Relaxed structures from a DFT study of Ru(EtCp)(dmpd) adsorbed on Ru(0001) precovered with 10.1 H per nm²

They can include metastable forms and reference structures, such as a clean host or a free molecule. Learned potentials proposed many of the starting structures, and made any amorphous part.

A slab (H16Ru100), relaxed in rev-vdW-DF2 with the first 50 atoms held:
116
Lattice="13.5531 0 0 -6.7765 11.7373 0 0 0 27.5" pbc="T T F"
Ru 0 1.565 6
Ru 2.711 1.565 6
Ru 5.421 1.565 6
Ru 8.132 1.565 6
Ru 10.842 1.565 6
Ru -1.355 3.912 6
Ru 1.355 3.912 6
Ru 4.066 3.912 6
Ru 6.777 3.912 6
Ru 9.487 3.912 6
Ru -2.711 6.26 6
Ru 0 6.26 6
Ru 2.711 6.26 6
Ru 5.421 6.26 6
Ru 8.132 6.26 6
Ru -4.066 8.607 6
Ru -1.355 8.607 6
Ru 1.355 8.607 6
Ru 4.066 8.607 6
Ru 6.776 8.607 6
Ru -5.421 10.955 6
Ru -2.711 10.955 6
Ru 0 10.955 6
Ru 2.711 10.955 6
Ru 5.421 10.955 6
Ru 1.355 0.782 8.138
Ru 4.066 0.782 8.138
Ru 6.777 0.782 8.138
Ru 9.487 0.782 8.138
Ru 12.198 0.782 8.138
Ru 0 3.13 8.138
Ru 2.711 3.13 8.138
Ru 5.421 3.13 8.138
Ru 8.132 3.13 8.138
Ru 10.843 3.13 8.138
Ru -1.355 5.477 8.138
Ru 1.355 5.477 8.138
Ru 4.066 5.477 8.138
Ru 6.777 5.477 8.138
Ru 9.487 5.477 8.138
Ru -2.711 7.825 8.138
Ru 0 7.825 8.138
Ru 2.711 7.825 8.138
Ru 5.421 7.825 8.138
Ru 8.132 7.825 8.138
Ru -4.066 10.172 8.138
Ru -1.355 10.172 8.138
Ru 1.355 10.172 8.138
Ru 4.066 10.172 8.138
Ru 6.777 10.172 8.138
Ru 0.004 1.563 10.265
Ru 2.714 1.567 10.265
Ru 5.422 1.56 10.272
Ru 8.131 1.565 10.257
Ru 10.841 1.565 10.265
Ru -1.355 3.913 10.265
Ru 1.352 3.912 10.267
Ru 4.068 3.912 10.261
Ru 6.778 3.913 10.266
Ru 9.494 3.909 10.264
Ru -2.712 6.26 10.257
Ru 0.006 6.26 10.263
Ru 2.713 6.263 10.257
Ru 5.418 6.262 10.275
Ru 8.132 6.258 10.266
Ru -4.061 8.609 10.272
Ru -1.351 8.601 10.254
Ru 1.348 8.611 10.258
Ru 4.064 8.604 10.257
Ru 6.778 8.606 10.261
Ru 2.713 10.949 10.263
Ru -5.421 10.951 10.265
Ru -2.708 10.953 10.264
Ru 0.008 10.954 10.254
Ru 5.42 10.958 10.267
Ru 1.374 5.488 12.341
Ru 0.01 7.826 12.323
Ru 2.686 7.839 12.337
Ru 1.359 10.163 12.323
Ru 4.066 10.151 12.341
Ru 1.373 0.772 12.368
Ru 4.041 0.765 12.368
Ru 6.798 0.754 12.362
Ru 9.484 0.758 12.364
Ru 12.197 0.793 12.366
Ru -0.01 3.125 12.366
Ru 2.705 3.136 12.363
Ru 5.406 3.137 12.393
Ru 8.132 3.111 12.389
Ru 10.875 3.111 12.367
Ru -1.336 5.492 12.364
Ru 4.028 5.475 12.366
Ru 6.776 5.477 12.391
Ru 9.504 5.487 12.389
Ru -2.676 7.82 12.362
Ru 8.118 7.834 12.393
Ru 5.404 7.859 12.366
Ru -4.064 10.202 12.368
Ru -1.335 10.161 12.36
Ru 6.769 10.174 12.363
H 13.551 0.001 13.418
H 1.353 2.349 13.418
H 6.789 2.332 13.416
H 9.486 2.32 13.413
H 4.055 2.358 13.423
H -2.688 4.709 13.413
H 0.002 4.733 13.418
H 5.4 4.695 13.422
H 8.139 4.691 13.416
H -4.046 7.04 13.416
H 4.011 7.074 13.413
H 6.766 7.06 13.422
H -2.661 9.388 13.415
H 8.117 9.394 13.423
H -1.328 11.695 13.415
H 4.034 11.716 13.418
